Relaxed crystal structures

HfCoGe2 (Pbam), relaxed in PBEsol:
{"group": "Pbam", "cell": {"a": 9.018, "b": 10.044, "c": 7.794}, "sites": [["Hf", "8i", 0.1723, 0.9522, 0.2441], ["Hf", "4g", 0.3335, 0.1811, 0], ["Co", "8i", 0.0933, 0.2502, 0.2501], ["Co", "4f", 0, 0.5, 0.2464], ["Ge", "8i", 0.3414, 0.1813, 0.3438], ["Ge", "4g", 0.125, 0.3982, 0], ["Ge", "4h", 0.1251, 0.4014, 0.5], ["Ge", "4g", 0.0406, 0.1201, 0], ["Ge", "4h", 0.0448, 0.121, 0.5]]}
